Relaxed structures from a DFT study of these cases:
- Sb on Ni's site in NiAl (Pm-3m)
- Sb on Al's site in NiAl (Pm-3m)

They can include metastable forms and reference structures, such as a clean host or a free molecule. Learned potentials proposed many of the starting structures, and made any amorphous part.

A periodic cell (Al108Ni107Sb), relaxed in r2SCAN:
216
Lattice="8.5921 8.5921 8.5921 -8.5921 8.5921 -8.5921 -8.5921 -8.5921 8.5921" pbc="T T T"
Al -7.039 7.039 -7.039
Ni -8.592 5.718 -5.718
Ni -5.678 5.678 -5.678
Ni -5.718 8.592 -5.718
Al -10.021 4.288 -4.288
Al -7.163 4.288 -4.288
Al -4.296 4.296 -4.296
Al -7.161 7.161 -4.279
Al -4.288 7.163 -4.288
Al -4.288 10.021 -4.288
Ni -11.454 2.863 -2.863
Ni -8.592 2.86 -2.86
Ni -5.73 2.863 -2.863
Ni -2.914 2.914 -2.914
Ni -8.592 5.729 -2.865
Ni -5.729 5.729 -2.862
Ni -2.863 5.73 -2.863
Ni -5.729 8.592 -2.865
Ni -2.86 8.592 -2.86
Ni -2.863 11.454 -2.863
Al -1.553 1.553 -1.553
Al -12.872 1.432 -1.432
Al -10.02 1.432 -1.432
Al -7.164 1.432 -1.432
Al -4.313 1.432 -1.432
Al -10.023 4.296 -1.431
Al -7.162 4.296 -1.431
Al -4.304 4.304 -1.429
Al -1.432 4.313 -1.432
Al -7.16 7.16 -1.428
Al -4.296 7.162 -1.431
Al -1.432 7.164 -1.432
Al -4.296 10.023 -1.431
Al -1.432 10.02 -1.432
Al -1.432 12.872 -1.432
Ni -14.342 0 0
Ni -11.439 0 0
Ni -8.592 0 0
Ni -5.745 0 0
Ni -2.843 0 0
Sb 0 0 0
Ni 0 2.843 0
Ni -11.457 2.863 0
Ni -8.592 2.865 0
Ni -5.727 2.863 0
Ni -2.874 2.874 0
Ni -8.592 5.727 0
Ni -5.732 5.732 0
Ni -2.863 5.727 0
Ni 0 5.745 0
Ni -5.727 8.592 0
Ni -2.865 8.592 0
Ni 0 8.592 0
Ni 0 11.439 0
Ni -2.863 11.457 0
Ni 0 14.342 0
Al -12.872 -1.432 1.432
Al -10.02 -1.432 1.432
Al -7.164 -1.432 1.432
Al -4.313 -1.432 1.432
Al -12.872 1.432 1.432
Al -10.02 1.432 1.432
Al -7.164 1.432 1.432
Al -4.313 1.432 1.432
Al -10.023 4.296 1.431
Al -7.162 4.296 1.431
Al -4.304 4.304 1.429
Al -1.432 4.313 1.432
Al 1.432 4.313 1.432
Al -7.16 7.16 1.428
Al -4.296 7.162 1.431
Al -1.432 7.164 1.432
Al 1.432 7.164 1.432
Al -4.296 10.023 1.431
Al -1.432 10.02 1.432
Al 1.432 10.02 1.432
Al -1.432 12.872 1.432
Al 1.432 12.872 1.432
Al -1.553 -1.553 1.553
Al -1.553 1.553 1.553
Al 1.553 1.553 1.553
Ni 0 0 2.843
Ni -11.454 -2.863 2.863
Ni -8.592 -2.86 2.86
Ni -5.73 -2.863 2.863
Ni -2.914 -2.914 2.914
Ni -11.457 0 2.863
Ni -8.592 0 2.865
Ni -5.727 0 2.863
Ni -2.874 0 2.874
Ni -11.454 2.863 2.863
Ni -8.592 2.86 2.86
Ni -5.73 2.863 2.863
Ni -2.914 2.914 2.914
Ni 0 2.874 2.874
Ni 2.914 2.914 2.914
Ni -8.592 5.729 2.865
Ni -5.729 5.729 2.862
Ni -2.863 5.73 2.863
Ni 0 5.727 2.863
Ni 2.863 5.73 2.863
Ni -5.729 8.592 2.865
Ni -2.86 8.592 2.86
Ni 0 8.592 2.865
Ni 2.86 8.592 2.86
Ni -2.863 11.454 2.863
Ni 0 11.457 2.863
Ni 2.863 11.454 2.863
Al -10.021 -4.288 4.288
Al -7.163 -4.288 4.288
Al -4.296 -4.296 4.296
Al -10.023 -1.431 4.296
Al -7.162 -1.431 4.296
Al -4.304 -1.429 4.304
Al -1.432 -1.432 4.313
Al -10.023 1.431 4.296
Al -7.162 1.431 4.296
Al -4.304 1.429 4.304
Al -1.432 1.432 4.313
Al 1.432 1.432 4.313
Al -10.021 4.288 4.288
Al -7.163 4.288 4.288
Al -4.296 4.296 4.296
Al -1.429 4.304 4.304
Al 1.429 4.304 4.304
Al 4.296 4.296 4.296
Al -7.161 7.161 4.279
Al -4.288 7.163 4.288
Al -1.431 7.162 4.296
Al 1.431 7.162 4.296
Al 4.288 7.163 4.288
Al -4.288 10.021 4.288
Al -1.431 10.023 4.296
Al 1.431 10.023 4.296
Al 4.288 10.021 4.288
Ni -8.592 -5.718 5.718
Ni -5.678 -5.678 5.678
Ni -8.592 -2.865 5.729
Ni -5.729 -2.862 5.729
Ni -2.863 -2.863 5.73
Ni -8.592 0 5.727
Ni -5.732 0 5.732
Ni -2.863 0 5.727
Ni 0 0 5.745
Ni -8.592 2.865 5.729
Ni -5.729 2.862 5.729
Ni -2.863 2.863 5.73
Ni 0 2.863 5.727
Ni 2.863 2.863 5.73
Ni -8.592 5.718 5.718
Ni -5.678 5.678 5.678
Ni -2.862 5.729 5.729
Ni 0 5.732 5.732
Ni 2.862 5.729 5.729
Ni 5.678 5.678 5.678
Ni -5.718 8.592 5.718
Ni -2.865 8.592 5.729
Ni 0 8.592 5.727
Ni 2.865 8.592 5.729
Ni 5.718 8.592 5.718
Al -7.039 -7.039 7.039
Al -7.039 7.039 7.039
Al 7.039 7.039 7.039
Al -7.161 -4.279 7.161
Al -4.288 -4.288 7.163
Al -7.16 -1.428 7.16
Al -4.296 -1.431 7.162
Al -1.432 -1.432 7.164
Al -7.16 1.428 7.16
Al -4.296 1.431 7.162
Al -1.432 1.432 7.164
Al 1.432 1.432 7.164
Al -7.161 4.279 7.161
Al -4.288 4.288 7.163
Al -1.431 4.296 7.162
Al 1.431 4.296 7.162
Al 4.288 4.288 7.163
Al -4.279 7.161 7.161
Al -1.428 7.16 7.16
Al 1.428 7.16 7.16
Al 4.279 7.161 7.161
Ni -5.718 -5.718 8.592
Ni -5.729 -2.865 8.592
Ni -2.86 -2.86 8.592
Ni -5.727 0 8.592
Ni -2.865 0 8.592
Ni 0 0 8.592
Ni -5.729 2.865 8.592
Ni -2.86 2.86 8.592
Ni 0 2.865 8.592
Ni 2.86 2.86 8.592
Ni -5.718 5.718 8.592
Ni -2.865 5.729 8.592
Ni 0 5.727 8.592
Ni 2.865 5.729 8.592
Ni 5.718 5.718 8.592
Al -4.288 -4.288 10.021
Al -4.296 -1.431 10.023
Al -1.432 -1.432 10.02
Al -4.296 1.431 10.023
Al -1.432 1.432 10.02
Al 1.432 1.432 10.02
Al -4.288 4.288 10.021
Al -1.431 4.296 10.023
Al 1.431 4.296 10.023
Al 4.288 4.288 10.021
Ni 0 0 11.439
Ni -2.863 -2.863 11.454
Ni -2.863 0 11.457
Ni -2.863 2.863 11.454
Ni 0 2.863 11.457
Ni 2.863 2.863 11.454
Al -1.432 -1.432 12.872
Al -1.432 1.432 12.872
Al 1.432 1.432 12.872
Ni 0 0 14.342

A periodic cell (Al107Ni108Sb), relaxed in r2SCAN:
216
Lattice="8.5921 8.5921 8.5921 -8.5921 8.5921 -8.5921 -8.5921 -8.5921 8.5921" pbc="T T T"
Ni -8.599 5.721 -5.722
Ni -5.722 5.721 -5.722
Ni -5.692 8.556 -5.692
Al -7.16 4.294 -4.293
Al -7.16 7.15 -4.286
Al -4.285 7.149 -4.285
Al -4.286 10.024 -4.286
Ni -8.591 2.863 -2.864
Ni -5.729 2.863 -2.864
Ni -8.592 5.724 -2.86
Ni -5.728 5.724 -2.86
Ni -2.864 5.728 -2.864
Ni -5.722 8.586 -2.856
Ni -2.86 8.592 -2.86
Ni -2.86 11.456 -2.86
Al -7.16 1.432 -1.43
Al -10.021 4.297 -1.433
Al -7.16 4.294 -1.429
Al -4.299 4.297 -1.433
Al -1.443 4.307 -1.443
Al -7.16 7.158 -1.43
Al -4.295 7.159 -1.429
Al -1.433 7.163 -1.433
Al -4.293 10.024 -1.43
Al -1.429 10.024 -1.429
Al -1.433 12.885 -1.433
Ni -8.596 0 0
Ni -5.724 0 0
Ni -11.449 2.87 -0.006
Ni -8.596 2.864 0
Ni -5.724 2.864 0
Ni -2.872 2.87 -0.006
Ni -0.036 2.9 -0.036
Ni -8.591 5.728 0.001
Ni -5.729 5.728 0.001
Ni -2.868 5.732 0
Ni -0.006 5.736 -0.006
Ni -5.728 8.592 -0.004
Ni -2.864 8.593 0.001
Ni 0 8.588 0
Ni -2.864 11.455 0.001
Ni 0 11.46 0
Ni -0.006 14.313 -0.006
Al -7.16 -1.43 1.432
Al -12.822 1.432 1.432
Al -10.015 1.432 1.432
Al -7.16 1.432 1.432
Al -4.305 1.432 1.432
Al -1.498 1.432 1.432
Sb 1.432 1.432 1.432
Al -10.022 4.299 1.432
Al -7.16 4.294 1.432
Al -4.298 4.299 1.432
Al -1.443 4.307 1.432
Al 1.432 4.362 1.432
Al -7.16 7.162 1.432
Al -4.299 7.163 1.432
Al -1.435 7.162 1.432
Al 1.432 7.169 1.432
Al -4.298 10.024 1.432
Al -1.43 10.024 1.432
Al 1.432 10.024 1.432
Al -1.435 12.886 1.432
Al 1.432 12.879 1.432
Al 1.432 15.686 1.432
Ni -8.591 -2.864 2.863
Ni -5.729 -2.864 2.863
Ni -11.449 -0.006 2.87
Ni -8.596 0 2.864
Ni -5.724 0 2.864
Ni -2.872 -0.006 2.87
Ni -0.036 -0.036 2.9
Ni -11.449 2.87 2.87
Ni -8.596 2.864 2.864
Ni -5.724 2.864 2.864
Ni -2.872 2.87 2.87
Ni -0.036 2.9 2.9
Ni 2.9 2.9 2.9
Ni -8.591 5.728 2.863
Ni -5.729 5.728 2.863
Ni -2.868 5.732 2.864
Ni -0.006 5.736 2.87
Ni 2.87 5.736 2.87
Ni -5.728 8.592 2.868
Ni -2.864 8.593 2.863
Ni 0 8.588 2.864
Ni 2.864 8.588 2.864
Ni -2.864 11.455 2.863
Ni 0 11.46 2.864
Ni 2.864 11.46 2.864
Al -7.16 -4.293 4.294
Al -10.021 -1.433 4.297
Al -7.16 -1.429 4.294
Al -4.299 -1.433 4.297
Al -1.443 -1.443 4.307
Al -10.022 1.432 4.299
Al -7.16 1.432 4.294
Al -4.298 1.432 4.299
Al -1.443 1.432 4.307
Al -10.021 4.297 4.297
Al -7.16 4.294 4.294
Al -4.299 4.297 4.297
Al -1.443 4.307 4.307
Al 1.432 4.307 4.307
Al 4.307 4.307 4.307
Al -7.16 7.158 4.294
Al -4.295 7.159 4.293
Al -1.433 7.163 4.297
Al 1.432 7.162 4.299
Al 4.297 7.163 4.297
Al -4.293 10.024 4.294
Al -1.429 10.024 4.294
Al 1.432 10.024 4.294
Al 4.294 10.024 4.294
Al -1.433 12.885 4.297
Al 4.297 12.885 4.297
Al 1.432 1.432 4.362
Ni -8.599 -5.722 5.721
Ni -5.722 -5.722 5.721
Ni -8.592 -2.86 5.724
Ni -5.728 -2.86 5.724
Ni -2.864 -2.864 5.728
Ni -8.591 0.001 5.728
Ni -5.729 0.001 5.728
Ni -2.868 0 5.732
Ni -0.006 -0.006 5.736
Ni -8.591 2.863 5.728
Ni -5.729 2.863 5.728
Ni -2.868 2.864 5.732
Ni -0.006 2.87 5.736
Ni 2.87 2.87 5.736
Ni -8.592 5.724 5.724
Ni -5.728 5.724 5.724
Ni -2.864 5.728 5.728
Ni 0 5.732 5.732
Ni 2.864 5.732 5.732
Ni 5.728 5.728 5.728
Ni -5.722 8.586 5.721
Ni -2.86 8.592 5.724
Ni 0.001 8.593 5.728
Ni 2.863 8.593 5.728
Ni 5.724 8.592 5.724
Ni -2.86 11.456 5.724
Ni 5.724 11.456 5.724
Al -7.16 -4.286 7.15
Al -4.285 -4.285 7.149
Al -7.16 7.15 7.15
Al -4.285 7.149 7.149
Al 7.149 7.149 7.149
Al -4.286 10.024 7.15
Al 7.15 10.024 7.15
Al -7.16 -1.43 7.158
Al -4.295 -1.429 7.159
Al -1.433 -1.433 7.163
Al -7.16 1.432 7.162
Al -4.299 1.432 7.163
Al -1.435 1.432 7.162
Al 1.432 1.432 7.169
Al -7.16 4.294 7.158
Al -4.295 4.293 7.159
Al -1.433 4.297 7.163
Al 1.432 4.299 7.162
Al 4.297 4.297 7.163
Al -1.429 7.159 7.159
Al 1.432 7.163 7.163
Al 4.293 7.159 7.159
Al -1.43 10.024 7.158
Al 4.294 10.024 7.158
Ni -5.692 -5.692 8.556
Ni -5.722 -2.856 8.586
Ni -2.86 -2.86 8.592
Ni -5.728 -0.004 8.592
Ni -2.864 0.001 8.593
Ni 0 0 8.588
Ni -5.728 2.868 8.592
Ni -2.864 2.863 8.593
Ni 0 2.864 8.588
Ni 2.864 2.864 8.588
Ni -5.722 5.721 8.586
Ni -2.86 5.724 8.592
Ni 0.001 5.728 8.593
Ni 2.863 5.728 8.593
Ni 5.724 5.724 8.592
Ni -5.692 8.556 8.556
Ni -2.856 8.586 8.586
Ni 5.721 8.586 8.586
Ni 8.556 8.556 8.556
Al -4.286 -4.286 10.024
Al -4.293 -1.43 10.024
Al -1.429 -1.429 10.024
Al -4.298 1.432 10.024
Al -1.43 1.432 10.024
Al 1.432 1.432 10.024
Al -4.293 4.294 10.024
Al -1.429 4.294 10.024
Al 1.432 4.294 10.024
Al 4.294 4.294 10.024
Al -4.286 7.15 10.024
Al 7.15 7.15 10.024
Al -1.43 7.158 10.024
Al 4.294 7.158 10.024
Ni -2.86 -2.86 11.456
Ni -2.864 0.001 11.455
Ni 0 0 11.46
Ni -2.864 2.863 11.455
Ni 0 2.864 11.46
Ni 2.864 2.864 11.46
Ni -2.86 5.724 11.456
Ni 5.724 5.724 11.456
Al -1.433 -1.433 12.885
Al -1.435 1.432 12.886
Al 1.432 1.432 12.879
Al -1.433 4.297 12.885
Al 4.297 4.297 12.885
Ni -0.006 -0.006 14.313
Al 1.432 1.432 15.686
